Relaxed structures: P6/mmm YSi2(11-20) on Pnma ZrPtGe(001)

2 cells of YSi2(11-20) on 2 of ZrPtGe(001), with [1-101] along [1-10]; the film is strained by −1.2% and −4.0% in the plane and +3.1% along its normal. The learned potential PET-MAD placed the film on the substrate, for up to three pairs of terminations. DFT then relaxed up to 6 Å on each side of the interface, with the rest of the substrate held and the rest of the film rigid, and the same atoms of each slab alone.

The interface (12 Ge, 12 Pt, 24 Si, 12 Y and 12 Zr atoms), relaxed in r2SCAN+rVV10:
72
Lattice="3.9774 6.6766 0 -3.9774 6.6766 0 0 0 35.84" pbc="T T F"
Ge -2.985 8.29 6.548
Ge 0.993 8.29 6.548
Zr -1 3.359 7.2
Zr -1 10.036 7.2
Zr -0.997 6.937 7.989
Zr 2.98 6.937 7.989
Ge -2.986 5.024 8.282
Ge 0.991 5.024 8.282
Pt 0.995 2.379 9.064
Pt 0.995 9.056 9.064
Pt -0.994 4.326 9.92
Pt -0.994 11.002 9.92
Ge -0.994 1.68 10.389
Ge -0.994 8.357 10.389
Zr -2.984 6.441 10.794
Zr 0.993 6.441 10.794
Zr 0.994 3.157 11.88
Zr 0.994 9.834 11.88
Ge 2.98 5.063 12.336
Ge -0.984 5.053 12.351
Pt -0.979 7.623 12.774
Pt 2.982 7.617 12.786
Pt -2.975 5.718 13.765
Pt 1.006 5.714 13.797
Ge -2.973 8.249 14.177
Ge 0.997 8.246 14.215
Zr -0.988 3.467 14.634
Zr -0.995 10.15 14.579
Zr 2.998 6.935 15.883
Zr -1.043 6.925 15.962
Ge -2.918 4.921 16.108
Ge 0.91 4.944 16.153
Pt 1.039 2.292 16.563
Pt 0.962 8.927 16.624
Pt -0.976 10.96 17.232
Pt -1.022 4.13 17.635
Si 2.035 8.364 18.673
Si 0.254 2.472 18.812
Si -1.788 6.114 18.764
Y 1.146 5.535 19.122
Y -0.872 8.826 19.124
Si 0.091 11.758 19.106
Si 1.195 7.778 20.881
Si 1.079 3.282 20.963
Y -1.836 3.845 21.035
Si -0.877 6.626 20.967
Y 0.138 0.514 21.1
Si -0.826 11.062 21.096
Si 0.122 2.727 23.044
Si -1.819 6.076 23.034
Si 2.073 8.303 23.03
Y 1.121 5.525 23.099
Y -0.859 8.84 23.086
Si 0.162 11.642 23.094
Y 0.132 0.507 25.086
Si 1.11 3.291 25.106
Y -1.856 3.845 25.086
Si -0.878 6.629 25.106
Si 1.141 7.736 25.11
Si -0.847 11.074 25.11
Si 0.169 2.745 27.171
Y 1.125 5.514 27.169
Si -1.82 6.083 27.171
Si 2.077 8.284 27.175
Y -0.864 8.852 27.169
Si 0.088 11.622 27.175
Y 0.129 0.506 29.032
Y -1.859 3.844 29.032
Si 1.081 3.276 29.287
Si -0.908 6.614 29.287
Si 1.17 7.748 29.294
Si -0.819 11.086 29.294

The strained slab of P6/mmm YSi2(11-20) alone (24 Si and 12 Y atoms), relaxed in r2SCAN+rVV10:
36
Lattice="3.9774 6.6766 0 -3.9774 6.6766 0 0 0 24" pbc="T T F"
Si 0.233 2.683 6.824
Si -1.756 6.021 6.824
Si 2.098 8.31 6.825
Si 0.11 11.648 6.824
Y 1.165 5.496 7.097
Y -0.823 8.835 7.097
Si 1.136 3.265 8.938
Si -0.853 6.603 8.938
Si 1.195 7.728 8.938
Si -0.794 11.067 8.938
Y 0.171 0.489 8.967
Y -1.818 3.827 8.967
Si 0.167 2.713 10.985
Y 1.165 5.496 11.021
Si -1.821 6.051 10.985
Si 2.161 8.278 10.986
Y -0.823 8.834 11.021
Si 0.173 11.617 10.986
Y 0.171 0.489 13.007
Si 1.149 3.273 13.027
Y -1.818 3.827 13.007
Si -0.84 6.611 13.027
Si 1.18 7.718 13.03
Si -0.809 11.057 13.03
Si 0.207 2.727 15.091
Y 1.163 5.496 15.09
Si -1.782 6.065 15.091
Si 2.116 8.266 15.096
Y -0.825 8.835 15.09
Si 0.127 11.605 15.096
Y 0.168 0.488 16.953
Y -1.821 3.827 16.953
Si 1.119 3.258 17.207
Si -0.869 6.596 17.207
Si 1.209 7.73 17.214
Si -0.78 11.068 17.214

The interface (12 Ge, 12 Pt, 24 Si, 12 Y and 12 Zr atoms), relaxed in r2SCAN+rVV10:
72
Lattice="3.9774 6.6766 0 -3.9774 6.6766 0 0 0 35.84" pbc="T T F"
Ge 0.989 1.685 6.69
Pt -2.983 5.768 6.688
Pt 0.994 5.768 6.688
Ge 0.989 8.362 6.69
Zr -0.999 3.507 7.35
Zr -0.999 10.183 7.35
Zr -0.999 6.96 8.244
Zr 2.979 6.96 8.244
Ge 0.992 4.923 8.946
Ge 0.992 11.599 8.946
Pt 0.994 2.353 9.274
Pt 0.994 9.03 9.274
Pt -0.994 4.282 10.28
Pt -0.994 10.959 10.28
Ge -0.995 1.703 10.701
Ge -0.995 8.379 10.701
Zr -2.984 6.505 11.182
Zr 0.993 6.505 11.182
Zr 0.992 3.135 12.249
Zr 1.005 9.828 12.238
Ge -0.993 5.048 12.691
Ge 2.99 5.034 12.675
Pt 2.995 7.637 13.118
Pt -1.012 7.652 13.118
Pt -2.991 5.705 14.126
Pt 1.016 5.689 14.106
Ge 1.002 8.262 14.511
Ge -2.995 8.274 14.595
Zr -0.971 3.523 15.035
Zr -0.98 10.187 15.016
Zr -0.974 6.779 16.025
Zr 2.981 6.761 16.108
Ge 1.025 11.519 16.547
Ge 1.012 4.885 16.564
Pt 1.063 8.92 16.879
Pt 1.125 2.319 17.023
Si -1.91 7.344 18.558
Si -0.03 12.985 18.747
Si 0.182 3.828 18.761
Y -0.841 10.197 18.842
Si 2.075 9.532 18.855
Y 0.995 6.723 18.994
Si 1.006 4.468 20.847
Si 3.038 5.642 20.848
Si -1.045 7.93 20.776
Y -1.968 5.119 20.918
Si 1.049 8.983 20.891
Y -0.012 1.721 21.024
Si 0.003 3.962 22.915
Si -1.977 7.293 22.888
Y 0.96 6.741 22.984
Si 1.956 9.543 22.957
Y -1.025 10.074 22.974
Si -0.027 12.857 22.966
Y -0.093 1.702 24.974
Si 0.886 4.487 24.994
Y -2.081 5.041 24.974
Si 2.905 5.593 24.998
Si -1.103 7.825 24.994
Si 0.917 8.932 24.998
Si -0.056 3.94 27.058
Y 0.9 6.71 27.057
Si -2.045 7.279 27.058
Si 1.852 9.48 27.063
Y -1.089 10.048 27.057
Si -0.136 12.818 27.063
Y -0.095 1.702 28.92
Y -2.084 5.04 28.92
Si 0.856 4.471 29.174
Si 2.934 5.605 29.181
Si -1.133 7.81 29.174
Si 0.945 8.943 29.181

The interface (12 Ge, 12 Pt, 24 Si, 12 Y and 12 Zr atoms), relaxed in r2SCAN+rVV10:
72
Lattice="3.9774 6.6766 0 -3.9774 6.6766 0 0 0 35.84" pbc="T T F"
Pt -0.994 7.341 6.612
Pt 2.984 7.341 6.612
Ge 0.994 1.848 7.218
Ge 0.994 8.525 7.218
Pt -2.982 5.584 7.415
Pt 0.995 5.584 7.415
Zr -0.993 3.595 7.998
Zr -0.993 10.271 7.998
Zr -0.996 6.786 9.151
Zr 2.981 6.786 9.151
Ge 0.995 4.817 9.722
Ge 0.995 11.493 9.722
Pt 0.998 2.219 9.856
Pt 0.998 8.895 9.856
Pt -0.992 4.268 11.053
Pt -0.992 10.945 11.053
Ge -0.993 1.726 11.441
Ge -0.993 8.402 11.441
Zr -2.98 6.499 11.939
Zr 1.003 6.505 11.932
Zr 1.013 3.107 12.976
Zr 0.998 9.758 13.01
Ge -0.968 4.999 13.427
Ge 2.973 5.004 13.477
Pt -0.979 7.636 13.89
Pt 2.982 7.634 13.856
Pt -2.953 5.686 14.778
Pt 0.979 5.739 14.849
Ge -2.942 8.326 15.392
Ge 1.002 8.259 15.498
Zr -0.972 3.49 15.728
Zr -0.917 10.139 15.84
Zr 3.07 6.805 16.554
Zr -1.122 6.956 16.94
Ge 1.105 4.684 17.101
Ge 1.036 11.486 17.132
Si -0.982 4.455 18.449
Si 0.369 1.381 18.643
Si -1.517 9.184 18.564
Y 1.416 8.818 18.839
Si 0.537 6.14 18.95
Y -0.693 11.941 19.303
Si -0.533 0.966 20.837
Si -0.662 9.638 20.871
Si 1.386 10.872 20.918
Y 0.36 3.67 20.983
Y -1.637 6.929 21.045
Si 1.374 6.524 21.079
Si 0.259 1.374 23.01
Si 0.243 5.821 23.007
Si -1.685 9.164 22.958
Si -1.752 4.682 23.065
Y 1.25 8.616 23.104
Y -0.745 11.929 23.08
Y 0.178 3.56 25.078
Si 1.156 6.344 25.098
Y -1.811 6.898 25.078
Si 3.176 7.451 25.102
Si -0.833 9.682 25.098
Si 1.187 10.789 25.102
Si 0.134 1.322 27.167
Si -1.855 4.661 27.167
Si 0.214 5.798 27.162
Y 1.17 8.567 27.161
Si -1.774 9.136 27.162
Y -0.818 11.906 27.161
Y 0.175 3.559 29.024
Y -1.814 6.898 29.024
Si 1.127 6.329 29.279
Si 3.204 7.463 29.285
Si -0.862 9.667 29.279
Si 1.216 10.801 29.285
